Relaxed structures: Fm-3m ThSe(100) on P4/mmm FePt(001)

2 cells of ThSe(100) on 5 of FePt(001), with [010] along [120]; the film is strained by +2.9% and +2.9% in the plane and −0.9% along its normal. The learned potential PET-MAD placed the film on the substrate, for up to three pairs of terminations. DFT then relaxed up to 6 Å on each side of the interface, with the rest of the substrate held and the rest of the film rigid, and the same atoms of each slab alone.

The interface (20 Fe, 20 Pt, 8 Se and 8 Th atoms), relaxed in r2SCAN+rVV10:
56
Lattice="2.7272 5.4544 0 -5.4544 2.7272 0 0 0 38.4" pbc="T T F"
Pt -1.364 1.364 7.052
Pt -4.091 4.091 7.052
Pt -1.364 4.091 7.052
Pt 1.364 4.091 7.052
Pt -1.364 6.818 7.052
Fe 0 0 8.907
Fe -2.727 2.727 8.907
Fe 0 2.727 8.907
Fe -2.727 5.454 8.907
Fe 0 5.454 8.907
Pt -1.364 1.364 10.761
Pt -4.091 4.091 10.761
Pt -1.364 4.091 10.761
Pt 1.364 4.091 10.761
Pt -1.364 6.818 10.761
Fe 0 0 12.616
Fe -2.727 2.727 12.616
Fe 0 2.727 12.616
Fe -2.727 5.454 12.616
Fe 0 5.454 12.616
Pt -1.364 1.364 14.47
Pt -4.091 4.091 14.47
Pt -1.364 4.091 14.47
Pt 1.364 4.091 14.47
Pt -1.364 6.818 14.47
Fe -2.715 2.736 16.326
Fe -0.009 2.743 16.328
Fe -2.714 5.444 16.328
Fe -0.014 5.442 16.329
Fe -2.728 8.179 16.314
Pt -1.364 1.371 18.164
Pt -4.083 4.09 18.162
Pt 1.357 4.09 18.175
Pt -1.363 6.81 18.174
Pt -1.364 4.089 18.275
Fe 0.001 0.013 19.894
Fe -2.732 2.689 20.013
Fe 0.037 2.716 20.011
Fe -2.756 5.455 20.01
Fe 0.007 5.481 20.009
Th -0.023 0.079 22.064
Se -4.035 5.486 22.263
Se -0.055 6.823 22.265
Th -1.341 4.06 22.352
Th -2.532 1.339 25.22
Th -4.13 5.365 25.225
Se -2.61 8.019 25.231
Se -1.325 4.135 25.354
Se -3.92 5.243 28.11
Se 0.171 6.606 28.11
Th -1.187 3.864 28.338
Th -2.551 7.955 28.338
Th -3.734 4.86 30.894
Th 0.356 6.224 30.894
Se -1.012 3.513 31.388
Se -2.376 7.604 31.388

The strained slab of Fm-3m ThSe(100) alone (8 Se and 8 Th atoms), relaxed in r2SCAN+rVV10:
16
Lattice="2.7272 5.4544 0 -5.4544 2.7272 0 0 0 22.4" pbc="T T F"
Se -2.812 1.546 6.499
Se 1.345 2.934 6.5
Th -0.071 0.256 7.037
Th -1.396 4.224 7.038
Th -2.681 1.571 9.582
Th 1.218 2.866 9.583
Se -0.023 0.082 9.878
Se -1.445 4.362 9.88
Se -2.771 1.531 12.598
Se 1.32 2.895 12.598
Th -0.039 0.153 12.826
Th -1.402 4.244 12.826
Th -3.949 5.239 15.381
Th 0.142 6.603 15.381
Se -1.227 3.892 15.875
Se -2.59 7.983 15.875
